Relaxed point defects in Ba2TaN3 (C2/c)

Each is one defect in a periodic cell, named by the atoms that it adds and removes. Nearby atoms may have rearranged, and its site needn't be the most stable one. Unless it was free, the lattice is the bulk crystal's, which may come from another functional.

N in place of one Ta atom (Ba24N37Ta11, charge -1, atomic moments summing to 0.6 μB), loosely relaxed in r2SCAN:
72
Lattice="-9.2574 -5.9267 0.0064 -9.2574 5.9267 0.0064 0.2657 0 -13.3006" pbc="T T T"
N -7.784 -1.136 -12.772
N -10.43 4.799 -12.819
N -13.75 -1.144 -12.586
Ba -10.598 -1.397 -12.288
Ba -4.385 -1.413 -12.302
Ba -7.362 4.482 -12.264
N -13.281 1.819 -11.593
N -10.552 -4.134 -11.468
Ba -7.543 -3.606 -11.394
N -7.029 1.727 -11.449
Ba -10.594 2.358 -11.43
Ta -1.236 -0.153 -11.157
Ba -4.311 2.018 -11.213
Ta -7.478 -0.168 -11.122
Ta -13.602 -0.006 -11.053
N -6.197 -1.224 -10.181
N -2.757 -0.81 -10.234
N -9.098 -0.221 -9.96
N -15.225 -0.072 -9.954
N -8.967 5.152 -9.985
N -12.166 -0.716 -9.906
Ba -13.648 2.956 -8.999
Ta -16.848 0.042 -8.847
Ta -10.674 0.057 -8.849
Ba -10.654 -3.53 -8.573
Ba -7.806 2.363 -8.608
N -8.001 -4.064 -8.36
N -10.761 1.943 -8.402
N -4.491 1.674 -8.252
N -4.087 0.491 -7.998
Ba -10.733 4.726 -7.754
Ba -7.551 -1.312 -7.746
Ba -13.793 -1.198 -7.604
N -4.452 -0.533 -7.358
N -16.655 -1.058 -7.283
N -10.505 -1.003 -7.264
N -10.861 -4.804 -5.968
N -13.904 1.111 -5.956
N -7.692 1.123 -5.987
Ba -10.658 1.403 -5.661
Ba -7.553 -4.522 -5.644
Ba -4.523 1.535 -5.418
N -7.187 -1.829 -4.96
N -10.435 4.104 -4.974
N -13.414 -1.803 -4.903
Ba -10.669 -2.298 -4.777
Ba -7.666 3.629 -4.78
Ba -4.489 -2.344 -4.695
Ta -13.73 0.03 -4.394
Ta -7.555 -0.006 -4.45
Ta -1.43 0.011 -4.442
N -9.202 0.091 -3.362
N -9.2 -5.226 -3.317
N -15.359 0.173 -3.297
N -3.069 0.17 -3.347
N -12.271 0.817 -3.318
N -6.134 0.757 -3.288
Ta -16.98 -0.032 -2.195
Ta -10.83 -0.018 -2.232
Ta -4.67 -0.043 -2.211
Ba -7.738 -2.382 -1.904
Ba -10.728 3.564 -1.904
Ba -13.926 -2.373 -1.782
N -11.186 -1.85 -1.763
N -4.958 -1.906 -1.824
N -7.937 4.03 -1.771
Ba -10.854 -4.596 -0.973
Ba -13.902 1.346 -0.984
Ba -7.75 1.304 -0.961
N -10.656 1.068 -0.678
N -16.807 1.047 -0.632
N -4.484 0.99 -0.625

N in place of one Ta atom (Ba24N37Ta11, charge -3, atomic moments summing to 0.6 μB), loosely relaxed in r2SCAN:
72
Lattice="-9.2574 -5.9267 0.0064 -9.2574 5.9267 0.0064 0.2657 0 -13.3006" pbc="T T T"
N -10.367 4.811 -12.877
N -7.869 -1.166 -12.818
N -13.736 -1.003 -12.66
Ba -4.332 -1.418 -12.474
Ba -10.694 -1.491 -12.236
Ba -7.26 4.416 -12.237
N -13.303 1.881 -11.643
N -7.138 1.681 -11.487
N -10.499 -4.174 -11.397
Ba -7.465 -3.608 -11.429
Ba -10.557 2.352 -11.42
Ta -7.534 -0.2 -11.167
Ta -1.173 -0.191 -11.184
Ta -13.589 0.063 -11.088
Ba -4.41 1.371 -10.55
N -6.062 -1.116 -10.359
N -2.712 -0.893 -10.324
N -15.215 -0.049 -9.991
N -8.92 5.124 -10
N -12.121 -0.593 -9.949
N -9.072 -0.355 -9.902
Ba -4.355 -2.855 -9.079
Ta -16.817 0.07 -8.864
Ta -10.648 0.082 -8.823
Ba -10.446 -3.42 -8.586
Ba -7.733 2.416 -8.509
N -7.936 -4.017 -8.405
N -10.714 1.971 -8.417
N -4.31 0.367 -7.982
N -5.338 1.297 -8.039
Ba -1.571 -1.08 -7.753
Ba -7.282 -1.051 -7.721
Ba -13.747 -1.083 -7.594
N -16.581 -0.974 -7.28
N -10.674 -0.968 -7.225
N -4.442 -0.728 -7.149
N -10.753 -4.738 -5.962
N -13.92 1.13 -5.939
N -7.942 1.139 -5.914
Ba -7.544 -4.491 -5.676
Ba -10.659 1.478 -5.657
Ba -4.433 1.525 -5.557
N -7.313 -1.8 -4.982
N -10.272 4.148 -4.994
Ba -4.553 -2.217 -4.925
N -13.426 -1.759 -4.9
Ba -10.674 -2.24 -4.785
Ba -7.55 3.624 -4.798
Ta -7.609 0.023 -4.42
Ta -1.357 0.031 -4.449
Ta -13.726 0.062 -4.376
N -3 0.091 -3.362
N -6.107 0.832 -3.39
N -9.182 -5.19 -3.266
N -15.354 0.174 -3.269
N -12.229 0.802 -3.313
N -9.177 0.073 -3.226
Ta -4.675 -0.053 -2.326
Ta -16.967 -0.04 -2.168
Ta -10.838 -0.032 -2.167
Ba -7.788 -2.415 -1.958
N -5.057 -1.891 -1.898
Ba -10.661 3.548 -1.949
N -7.906 4.01 -1.764
Ba -13.938 -2.388 -1.728
N -11.213 -1.871 -1.716
Ba -10.906 -4.615 -0.989
Ba -7.714 1.272 -0.96
Ba -13.889 1.365 -1.025
N -4.469 0.946 -0.737
N -16.779 1.04 -0.613
N -10.69 1.082 -0.635

N in place of one Ta atom (Ba24N37Ta11, charge -5, atomic moments summing to 0.7 μB), loosely relaxed in r2SCAN:
72
Lattice="-9.2574 -5.9267 0.0064 -9.2574 5.9267 0.0064 0.2657 0 -13.3006" pbc="T T T"
N -7.86 -1.098 -12.813
N -13.763 -0.985 -12.678
N -10.692 4.828 -12.677
Ba -10.651 -1.499 -12.266
Ba -4.282 -1.238 -12.322
Ba -7.293 4.522 -12.245
N -9.929 -4.085 -11.655
N -7.477 1.838 -11.555
N -13.293 1.911 -11.619
Ba -7.284 -3.491 -11.439
Ba -10.496 2.334 -11.447
Ta -7.62 -0.071 -11.179
Ta -1.122 0.054 -11.152
Ta -13.581 0.069 -11.104
Ba -4.747 1.89 -10.519
N -6.036 -0.719 -10.363
N -12.134 -0.704 -9.999
N -15.211 -0.051 -10.02
N -8.931 5.164 -10.03
N -9.107 -0.415 -9.899
N -2.581 0.121 -9.885
Ta -16.821 0.119 -8.892
Ta -10.702 -0.034 -8.818
N -3.188 0.595 -8.815
Ba -10.396 -3.457 -8.562
Ba -7.951 2.55 -8.552
Ba -13.694 2.397 -8.504
N -7.785 -3.935 -8.447
N -10.921 1.836 -8.424
N -5.545 2.434 -8.169
Ba -7.092 -1.132 -7.791
Ba -13.827 -1.247 -7.658
Ba -10.887 4.676 -7.653
N -16.685 -0.854 -7.283
N -10.73 -1.077 -7.215
N -4.314 -1.579 -6.95
Ba -4.387 1.047 -6.376
N -7.92 0.988 -5.998
N -10.693 -4.846 -5.942
N -13.962 1.005 -5.937
Ba -7.587 -4.541 -5.663
Ba -10.652 1.417 -5.644
Ba -7.261 3.471 -4.966
N -7.304 -1.896 -4.886
N -10.111 4.064 -4.887
Ba -10.839 -2.377 -4.786
N -13.526 -1.895 -4.826
Ba -4.564 -2.478 -4.679
Ta -7.61 -0.059 -4.443
Ta -1.325 -0.067 -4.414
Ta -13.75 -0.048 -4.385
N -6.129 0.775 -3.414
N -2.937 -0.105 -3.265
N -15.383 0.13 -3.297
N -9.204 0.061 -3.259
N -12.252 0.75 -3.33
N -9.224 -5.166 -3.214
Ta -4.681 -0.058 -2.32
Ta -16.986 -0.06 -2.187
Ta -10.853 -0.058 -2.193
Ba -7.807 -2.409 -1.912
Ba -10.679 3.552 -1.921
Ba -13.962 -2.383 -1.793
N -11.217 -1.901 -1.738
N -5.121 -1.827 -1.683
N -7.976 4.016 -1.684
Ba -10.906 -4.603 -1.034
Ba -7.749 1.282 -1.022
Ba -13.907 1.404 -1.008
N -4.467 1.042 -0.796
N -16.727 1.024 -0.651
N -10.72 1.062 -0.655

Ba in place of one N atom (Ba25N35Ta12, charge +1, atomic moments summing to 0.8 μB), loosely relaxed in r2SCAN:
72
Lattice="-9.2574 -5.9267 0.0064 -9.2574 5.9267 0.0064 0.2657 0 -13.3006" pbc="T T T"
N -10.657 4.814 -12.652
N -13.832 -1.056 -12.65
N -7.615 -0.991 -12.565
Ba -4.314 -1.407 -12.367
Ba -7.431 4.613 -12.362
Ba -10.362 -1.305 -12.264
Ba -3.719 2.27 -11.855
N -10.19 -4.121 -11.6
N -13.165 1.825 -11.567
N -7.07 1.85 -11.474
Ba -7.42 -3.544 -11.354
Ba -10.501 2.334 -11.406
Ta -13.569 0.005 -11.095
Ta -1.226 -0.034 -11.094
Ta -7.361 0.009 -10.956
N -2.932 -0.062 -10.083
N -5.955 -1.156 -10.043
N -12.174 -0.912 -9.98
N -15.25 0.037 -10.042
N -9.054 -0.098 -9.898
N -9.094 5.118 -9.887
Ba -5.73 3.12 -9.612
Ta -4.62 -0.163 -9.054
Ta -10.745 -0.072 -8.861
Ta -16.837 0.002 -8.856
Ba -13.837 2.37 -8.627
Ba -10.584 -3.587 -8.548
N -7.887 -4.109 -8.315
N -11.081 1.763 -8.344
Ba -8.402 2.293 -8.195
Ba -10.892 4.656 -7.665
Ba -7.595 -1.309 -7.593
N -16.469 -1.129 -7.353
Ba -13.61 -1.002 -7.366
N -4.405 -0.986 -7.359
N -10.535 -1.109 -7.28
N -1.6 1.03 -6.022
N -7.914 1.052 -5.89
N -13.874 1.12 -5.835
Ba -4.438 1.361 -5.668
Ba -7.503 -4.587 -5.632
Ba -10.702 1.33 -5.54
N -10.255 4.04 -5.02
N -7.273 -1.857 -4.873
Ba -4.54 -2.313 -4.767
N -13.332 -1.778 -4.791
Ba -10.601 -2.395 -4.715
Ba -7.522 3.558 -4.741
Ta -1.351 -0.068 -4.485
Ta -7.577 -0.02 -4.362
Ta -13.678 0.046 -4.267
N -9.164 -5.177 -3.378
N -2.992 0.001 -3.397
N -6.071 0.824 -3.363
N -15.329 0.113 -3.229
N -9.174 0.054 -3.218
N -12.238 0.851 -3.175
Ta -4.631 -0.048 -2.301
Ta -16.999 -0.029 -2.214
Ta -10.803 -0.042 -2.123
Ba -13.88 -2.381 -1.945
Ba -7.709 -2.375 -1.894
Ba -10.766 3.506 -1.916
N -5.018 -1.861 -1.787
N -8.053 4.056 -1.748
N -11.137 -1.887 -1.648
Ba -10.739 -4.633 -1.073
Ba -13.935 1.361 -0.959
Ba -7.688 1.315 -0.911
N -4.36 1.015 -0.754
N -10.542 1.033 -0.575
N -16.855 1.051 -0.649

Ba in place of one N atom (Ba25N35Ta12, charge +3), loosely relaxed in r2SCAN:
72
Lattice="-9.2574 -5.9267 0.0064 -9.2574 5.9267 0.0064 0.2657 0 -13.3006" pbc="T T T"
N -7.617 -1.035 -12.577
N -10.669 4.84 -12.628
N -13.912 -1.144 -12.501
Ba -7.506 4.697 -12.484
Ba -4.32 -1.405 -12.345
Ba -10.393 -1.279 -12.267
Ba -3.659 2.272 -11.891
N -10.188 -4.114 -11.604
N -13.14 1.834 -11.605
N -7.124 1.833 -11.504
Ba -7.447 -3.554 -11.37
Ba -10.47 2.344 -11.408
Ta -1.209 -0.015 -11.082
Ta -7.412 -0.005 -10.997
Ta -13.568 0.053 -11.05
N -5.971 -0.944 -9.969
N -2.914 0.004 -10.018
N -15.22 0.143 -9.963
N -9.016 5.129 -9.963
N -12.204 -0.862 -9.908
N -9.065 -0.13 -9.904
Ba -5.892 3.323 -9.909
Ta -4.555 -0.086 -8.982
Ta -10.736 -0.054 -8.834
Ta -16.845 0.046 -8.846
Ba -10.581 -3.564 -8.512
Ba -13.742 2.351 -8.528
N -7.968 -4.092 -8.278
N -11.009 1.795 -8.33
Ba -8.335 2.243 -8.123
Ba -7.594 -1.375 -7.595
Ba -10.805 4.66 -7.65
N -16.485 -1.182 -7.418
Ba -13.635 -1.182 -7.358
N -4.339 -1.012 -7.377
N -10.524 -1.094 -7.256
N -1.655 1.03 -6.027
N -13.834 1.028 -5.914
N -7.823 1.024 -5.905
Ba -7.489 -4.592 -5.62
Ba -4.445 1.35 -5.587
Ba -10.692 1.314 -5.532
N -10.249 4.052 -5.02
N -7.223 -1.886 -4.879
N -13.36 -1.846 -4.778
Ba -10.578 -2.412 -4.681
Ba -4.511 -2.379 -4.712
Ba -7.561 3.54 -4.68
Ta -1.365 -0.057 -4.489
Ta -7.559 -0.059 -4.365
Ta -13.676 -0.002 -4.306
N -9.182 -5.118 -3.41
N -3.013 0.003 -3.408
N -9.183 0.004 -3.25
N -15.341 0.126 -3.292
N -6.079 0.778 -3.327
N -12.251 0.824 -3.207
Ta -4.622 -0.073 -2.273
Ta -17.013 0.002 -2.274
Ta -10.815 -0.058 -2.141
Ba -13.902 -2.401 -1.958
Ba -7.682 -2.369 -1.882
Ba -10.824 3.506 -1.917
N -4.959 -1.899 -1.762
N -8.085 4.093 -1.802
N -11.203 -1.881 -1.619
Ba -10.735 -4.622 -1.094
Ba -13.934 1.329 -0.974
Ba -7.717 1.331 -0.945
N -16.855 1.049 -0.685
N -4.342 1 -0.736
N -10.541 1.027 -0.603

Ba in place of one N atom (Ba25N35Ta12, charge +5), loosely relaxed in r2SCAN:
72
Lattice="-9.2574 -5.9267 0.0064 -9.2574 5.9267 0.0064 0.2657 0 -13.3006" pbc="T T T"
N -10.628 4.775 -12.662
N -13.918 -1.152 -12.641
N -7.49 -0.916 -12.606
Ba -4.389 -1.416 -12.523
Ba -7.503 4.628 -12.454
Ba -10.354 -1.303 -12.312
Ba -3.696 2.258 -11.894
N -10.248 -4.186 -11.574
N -13.251 1.785 -11.594
Ba -7.482 -3.691 -11.461
Ba -10.685 2.316 -11.429
Ta -1.28 -0.094 -11.096
Ta -13.625 -0.03 -11.138
Ta -7.32 -0.271 -10.853
N -6.035 1.157 -10.303
N -3.067 -0.14 -10.187
N -15.349 -0.018 -10.132
N -6.063 -1.552 -10.012
N -12.256 -0.947 -9.977
N -9.05 -0.126 -9.93
N -9.17 5.09 -9.822
Ba -5.436 3.427 -9.363
Ta -4.821 -0.178 -9.346
Ta -10.768 -0.11 -8.9
Ta -16.859 -0.059 -8.847
Ba -13.975 2.29 -8.688
Ba -10.444 -3.635 -8.525
N -11.109 1.715 -8.386
Ba -8.423 2.293 -8.284
N -7.841 -4.184 -8.249
Ba -1.863 -1.258 -7.691
Ba -7.631 -1.36 -7.515
N -16.256 -1.299 -7.504
N -4.626 -0.551 -7.511
N -10.533 -1.134 -7.319
Ba -13.395 -0.83 -7.117
N -1.665 1.068 -6.081
N -7.875 1.083 -5.978
N -13.839 1.199 -5.747
Ba -7.449 -4.555 -5.574
Ba -4.416 1.479 -5.615
Ba -10.689 1.38 -5.541
N -10.317 4.085 -5.097
N -7.312 -1.816 -4.852
Ba -7.59 3.594 -4.764
Ba -4.544 -2.233 -4.734
N -13.247 -1.65 -4.714
Ba -10.536 -2.382 -4.645
Ta -1.373 -0.022 -4.543
Ta -7.574 0.047 -4.402
Ta -13.645 0.151 -4.153
N -3.023 0.109 -3.467
N -9.171 -5.165 -3.424
N -6.075 0.906 -3.412
N -15.332 0.179 -3.186
N -9.144 0.167 -3.224
N -12.221 0.993 -3.084
Ta -4.645 0.014 -2.353
Ta -17.029 -0.037 -2.242
Ta -10.774 0.022 -2.113
Ba -7.72 -2.361 -1.969
Ba -13.873 -2.349 -1.963
Ba -10.81 3.515 -1.968
N -5.005 -1.819 -1.893
N -8.044 4.043 -1.797
N -11.09 -1.832 -1.657
Ba -10.75 -4.637 -1.098
Ba -7.691 1.354 -1.056
Ba -14.01 1.401 -0.965
N -4.407 1.023 -0.766
N -16.931 0.987 -0.628
N -10.449 1.039 -0.54

Ba in place of one N atom (Ba25N35Ta12, charge -1), loosely relaxed in r2SCAN:
72
Lattice="-9.2574 -5.9267 0.0064 -9.2574 5.9267 0.0064 0.2657 0 -13.3006" pbc="T T T"
N -13.799 -1.015 -12.712
N -10.617 4.807 -12.661
N -7.53 -0.951 -12.538
Ba -4.326 -1.396 -12.336
Ba -10.326 -1.312 -12.25
Ba -7.444 4.629 -12.329
Ba -3.714 2.209 -11.771
N -10.165 -4.131 -11.566
N -13.182 1.807 -11.567
N -7.373 1.943 -11.471
Ba -10.474 2.323 -11.406
Ba -7.379 -3.518 -11.322
Ta -1.232 -0.053 -11.083
Ta -13.567 -0.02 -11.112
Ta -7.314 0.064 -10.906
N -2.946 -0.143 -10.107
N -15.261 0.007 -10.066
N -5.952 -1.296 -10.008
N -12.147 -0.926 -10.012
N -9.027 -0.132 -9.851
N -9.138 5.108 -9.82
Ba -5.789 3.029 -9.65
Ta -4.676 -0.152 -9.085
Ta -10.74 -0.084 -8.863
Ta -16.829 -0.037 -8.849
Ba -13.883 2.376 -8.659
Ba -10.569 -3.59 -8.564
N -7.845 -4.141 -8.317
N -11.085 1.751 -8.348
Ba -8.411 2.322 -8.288
Ba -10.961 4.65 -7.68
Ba -7.586 -1.279 -7.597
Ba -13.62 -1.035 -7.42
N -16.441 -1.118 -7.311
N -10.556 -1.111 -7.267
N -4.431 -0.96 -7.341
N -1.568 1.028 -6.011
N -13.88 1.122 -5.853
N -7.918 1.074 -5.889
Ba -4.439 1.361 -5.736
Ba -7.507 -4.576 -5.644
Ba -10.703 1.33 -5.552
N -10.252 4.03 -5.005
N -7.28 -1.837 -4.852
Ba -4.55 -2.314 -4.782
N -13.34 -1.786 -4.811
Ba -7.497 3.564 -4.756
Ba -10.62 -2.389 -4.736
Ta -1.34 -0.075 -4.476
Ta -7.574 0.01 -4.358
Ta -13.681 0.039 -4.293
N -9.16 -5.18 -3.368
N -2.98 0.003 -3.388
N -6.056 0.845 -3.376
N -15.324 0.118 -3.242
N -9.166 0.111 -3.214
N -12.24 0.83 -3.194
Ta -4.631 -0.033 -2.304
Ta -16.985 -0.019 -2.212
Ta -10.794 -0.038 -2.135
Ba -13.854 -2.36 -1.888
Ba -7.714 -2.344 -1.871
Ba -10.728 3.515 -1.908
N -5.025 -1.845 -1.795
N -11.061 -1.896 -1.683
N -8.038 4.068 -1.744
Ba -10.74 -4.627 -1.04
Ba -13.914 1.38 -0.961
Ba -7.691 1.314 -0.863
N -4.37 1.033 -0.759
N -7.581 -4.839 -0.674
N -10.573 1.029 -0.578

Ba in place of one N atom (Ba25N35Ta12, charge +2, atomic moments summing to 0.4 μB), loosely relaxed in r2SCAN:
72
Lattice="-9.2574 -5.9267 0.0064 -9.2574 5.9267 0.0064 0.2657 0 -13.3006" pbc="T T T"
N -13.884 -1.094 -12.585
N -7.626 -1.032 -12.567
N -10.653 4.818 -12.638
Ba -7.479 4.655 -12.42
Ba -4.32 -1.391 -12.348
Ba -10.361 -1.293 -12.264
Ba -3.649 2.292 -11.872
N -10.177 -4.131 -11.593
N -13.183 1.835 -11.577
N -7.003 1.8 -11.512
Ba -7.423 -3.562 -11.362
Ba -10.524 2.333 -11.403
Ta -13.576 0.024 -11.074
Ta -1.226 -0.037 -11.077
Ta -7.377 -0.015 -10.976
N -2.942 -0.046 -10.06
N -5.942 -1.05 -10.015
N -12.18 -0.887 -9.969
N -15.238 0.068 -9.993
N -9.057 -0.093 -9.9
N -9.074 5.118 -9.895
Ba -5.826 3.214 -9.781
Ta -4.607 -0.065 -8.996
Ta -10.745 -0.059 -8.856
Ta -16.839 0.014 -8.839
Ba -13.817 2.385 -8.592
Ba -10.569 -3.576 -8.539
N -7.902 -4.105 -8.288
N -11.073 1.778 -8.345
Ba -8.389 2.282 -8.157
Ba -10.87 4.654 -7.665
Ba -7.597 -1.314 -7.591
N -16.456 -1.167 -7.377
Ba -13.61 -1.107 -7.362
N -4.363 -0.988 -7.389
N -10.54 -1.101 -7.276
N -1.632 1.035 -6.026
N -7.893 1.047 -5.885
N -13.853 1.068 -5.879
Ba -7.488 -4.582 -5.624
Ba -4.437 1.368 -5.635
Ba -10.702 1.32 -5.544
N -10.266 4.045 -5.021
N -7.24 -1.861 -4.876
N -13.341 -1.815 -4.791
Ba -10.583 -2.401 -4.698
Ba -4.52 -2.351 -4.725
Ba -7.558 3.55 -4.707
Ta -1.36 -0.061 -4.49
Ta -7.567 -0.03 -4.357
Ta -13.675 0.019 -4.291
N -9.171 -5.157 -3.394
N -3.006 0.006 -3.409
N -15.331 0.12 -3.259
N -6.07 0.821 -3.349
N -9.172 0.029 -3.218
N -12.243 0.836 -3.193
Ta -4.628 -0.054 -2.291
Ta -17.003 -0.019 -2.243
Ta -10.808 -0.049 -2.127
Ba -13.894 -2.393 -1.948
Ba -7.699 -2.374 -1.887
Ba -10.792 3.506 -1.915
N -4.996 -1.875 -1.784
N -8.064 4.069 -1.772
N -11.166 -1.885 -1.632
Ba -10.731 -4.636 -1.077
Ba -13.938 1.347 -0.967
Ba -7.693 1.318 -0.925
N -16.856 1.04 -0.663
N -4.346 1.007 -0.745
N -10.548 1.03 -0.581

Ba in place of one N atom (Ba25N35Ta12, charge +4, atomic moments summing to 0.4 μB), loosely relaxed in r2SCAN:
72
Lattice="-9.2574 -5.9267 0.0064 -9.2574 5.9267 0.0064 0.2657 0 -13.3006" pbc="T T T"
N -10.633 4.8 -12.668
N -13.941 -1.129 -12.588
N -7.487 -0.941 -12.6
Ba -4.402 -1.4 -12.467
Ba -7.497 4.67 -12.449
Ba -10.35 -1.285 -12.287
Ba -3.7 2.265 -11.886
N -10.259 -4.167 -11.575
N -13.199 1.826 -11.643
Ba -7.484 -3.641 -11.435
Ba -10.65 2.334 -11.427
Ta -1.277 -0.079 -11.097
Ta -13.62 0.04 -11.117
Ta -7.294 -0.255 -10.847
N -6.046 1.204 -10.435
N -3.049 -0.147 -10.149
N -15.334 0.142 -10.104
N -6.05 -1.49 -9.962
N -12.242 -0.869 -9.969
N -9.036 -0.105 -9.902
N -9.127 5.1 -9.883
Ba -5.579 3.454 -9.533
Ta -4.765 -0.09 -9.249
Ta -10.752 -0.067 -8.882
Ta -16.875 0.007 -8.856
Ba -13.93 2.38 -8.637
Ba -10.559 -3.608 -8.524
N -11.054 1.768 -8.372
Ba -8.384 2.283 -8.262
N -7.949 -4.147 -8.232
Ba -11.037 4.662 -7.691
Ba -7.651 -1.4 -7.536
N -16.329 -1.225 -7.485
N -4.532 -0.771 -7.499
N -10.555 -1.103 -7.302
Ba -13.469 -0.918 -7.197
N -1.659 1.053 -6.057
N -7.856 1.061 -5.974
N -13.845 1.15 -5.787
Ba -4.421 1.395 -5.669
Ba -7.472 -4.586 -5.592
Ba -10.692 1.361 -5.55
N -10.287 4.065 -5.075
N -7.298 -1.842 -4.851
Ba -7.566 3.571 -4.757
Ba -10.567 -2.396 -4.663
Ba -4.543 -2.277 -4.746
N -13.283 -1.716 -4.743
Ta -1.369 -0.045 -4.527
Ta -7.57 0.017 -4.4
Ta -13.653 0.097 -4.199
N -9.173 -5.17 -3.412
N -3.015 0.059 -3.448
N -6.078 0.868 -3.402
N -15.333 0.144 -3.211
N -9.146 0.136 -3.226
N -12.227 0.933 -3.119
Ta -4.642 -0.012 -2.342
Ta -17.024 -0.043 -2.246
Ta -10.777 0 -2.117
Ba -13.875 -2.362 -1.959
Ba -7.716 -2.369 -1.95
Ba -10.81 3.511 -1.954
N -5.006 -1.84 -1.862
N -8.05 4.041 -1.782
N -11.106 -1.847 -1.643
Ba -10.75 -4.637 -1.094
Ba -7.687 1.328 -1.026
Ba -13.991 1.391 -0.984
N -4.402 1.026 -0.772
N -16.914 0.995 -0.642
N -10.462 1.037 -0.554

Ta in place of one N atom (Ba24N35Ta13, charge +2), loosely relaxed in r2SCAN:
72
Lattice="-9.2574 -5.9267 0.0064 -9.2574 5.9267 0.0064 0.2657 0 -13.3006" pbc="T T T"
N -13.752 -1.15 -12.552
N -1.295 -0.846 -12.571
Ba -10.872 -1.05 -12.522
Ba -7.41 4.658 -12.351
Ba -4.015 -1.231 -12.254
Ba -6.459 -3.501 -11.973
N -8.49 -1.702 -11.555
N -13.065 1.786 -11.633
N -7.619 1.596 -11.517
Ba -4.374 2.297 -11.362
N -10.758 -3.819 -11.281
Ba -10.339 2.481 -11.325
Ta -13.556 0.021 -11.038
Ta -1.125 0.075 -10.918
Ta -7.577 -0.149 -10.775
Ta -9.138 -3.173 -10.47
N -5.862 -0.753 -10.081
N -15.291 0.157 -10.1
N -9.079 4.842 -9.938
N -2.78 -0.199 -9.833
N -12.202 -0.649 -9.744
Ta -17.038 0.214 -9.139
Ta -10.523 -0.062 -8.855
Ta -4.483 -0.015 -8.839
N -8.328 -3.839 -8.665
Ba -13.421 2.347 -8.579
N -10.658 1.808 -8.463
Ba -7.626 2.513 -8.505
N -4.786 1.839 -8.398
Ba -11.281 -3.413 -8.15
Ba -14.052 -1.2 -7.707
Ba -10.6 4.657 -7.574
Ba -7.492 -1.408 -7.512
N -16.753 -0.722 -7.476
N -4.359 -1.101 -7.27
N -10.379 -0.95 -7.221
N -13.938 1.097 -6.103
N -7.633 1.104 -5.95
N -1.624 1.073 -5.873
Ba -7.62 -4.576 -5.781
Ba -10.51 1.386 -5.697
Ba -4.498 1.338 -5.603
N -13.418 -1.828 -5.03
Ba -4.44 -2.375 -4.774
N -7.151 -1.826 -4.828
N -10.225 4.129 -4.831
Ba -10.721 -2.323 -4.713
Ba -7.546 3.573 -4.704
Ta -13.714 0.017 -4.543
Ta -7.472 0.034 -4.387
Ta -1.38 0.009 -4.32
N -12.253 0.847 -3.469
N -15.354 0.116 -3.449
N -9.132 0.131 -3.354
N -9.188 -5.048 -3.251
N -3.024 0.001 -3.204
N -6.075 0.863 -3.235
Ta -10.813 0.047 -2.356
Ta -16.943 -0.027 -2.295
Ba -7.769 -2.472 -2.188
Ta -4.685 -0.038 -2.131
Ba -13.944 -2.38 -1.944
Ba -10.7 3.636 -1.898
N -11.174 -1.777 -1.828
N -7.953 4.043 -1.79
N -5.138 -1.843 -1.552
Ba -13.8 1.357 -1.131
Ba -7.798 1.386 -0.967
Ba -10.842 -4.496 -0.898
N -16.606 1.009 -0.761
N -10.615 1.118 -0.8
N -4.426 1.067 -0.6

Ta in place of one N atom (Ba24N35Ta13, charge +4), loosely relaxed in r2SCAN:
72
Lattice="-9.2574 -5.9267 0.0064 -9.2574 5.9267 0.0064 0.2657 0 -13.3006" pbc="T T T"
Ba -10.931 -1.092 -12.598
N -13.769 -1.156 -12.53
N -1.428 -0.848 -12.543
Ba -4.095 -1.235 -12.259
Ba -7.386 4.602 -12.342
Ba -6.449 -3.537 -11.965
N -8.387 -1.581 -11.777
N -13.073 1.785 -11.627
N -7.529 1.658 -11.494
Ba -4.466 2.299 -11.371
Ba -10.379 2.457 -11.397
N -10.581 -3.837 -11.28
Ta -13.54 0.019 -11.026
Ta -1.221 0.096 -10.936
Ta -7.578 -0.107 -10.804
Ta -9.141 -2.878 -10.47
N -15.274 0.165 -10.073
N -5.942 -0.728 -9.983
N -9.001 5.071 -10.038
N -2.805 -0.231 -9.853
N -12.182 -0.635 -9.745
Ta -16.961 0.241 -9.076
N -8.41 -3.813 -8.909
Ta -10.46 -0.108 -8.902
Ta -4.493 -0.027 -8.813
Ba -13.318 2.327 -8.562
N -10.564 1.771 -8.518
N -4.763 1.824 -8.367
Ba -7.589 2.446 -8.439
Ba -11.306 -3.444 -8.149
Ba -14.001 -1.201 -7.674
Ba -10.546 4.668 -7.561
N -16.765 -0.714 -7.459
Ba -7.439 -1.435 -7.427
N -4.372 -1.114 -7.259
N -10.362 -0.983 -7.261
N -13.966 1.086 -6.085
N -7.606 1.05 -5.962
N -1.609 1.056 -5.897
Ba -10.503 1.342 -5.724
Ba -7.575 -4.575 -5.616
Ba -4.503 1.337 -5.569
N -13.409 -1.824 -5.016
N -10.254 4.111 -4.856
N -7.163 -1.851 -4.782
Ba -4.398 -2.381 -4.739
Ba -10.717 -2.336 -4.701
Ba -7.565 3.553 -4.673
Ta -13.72 0.016 -4.522
Ta -7.472 0.017 -4.366
Ta -1.387 -0.007 -4.336
N -12.262 0.879 -3.47
N -15.364 0.117 -3.418
N -9.138 0.165 -3.354
N -9.185 -5.087 -3.261
N -3.024 0.004 -3.204
N -6.082 0.865 -3.221
Ta -10.827 0.052 -2.372
Ta -16.96 -0.044 -2.263
Ba -7.788 -2.463 -2.13
Ta -4.69 -0.041 -2.123
Ba -13.969 -2.404 -1.977
N -11.187 -1.782 -1.872
Ba -10.737 3.603 -1.932
N -7.988 4.026 -1.786
N -5.157 -1.837 -1.533
Ba -13.808 1.365 -1.129
Ba -10.857 -4.512 -0.959
Ba -7.815 1.375 -0.979
N -10.648 1.088 -0.786
N -16.681 0.98 -0.701
N -4.435 1.061 -0.587
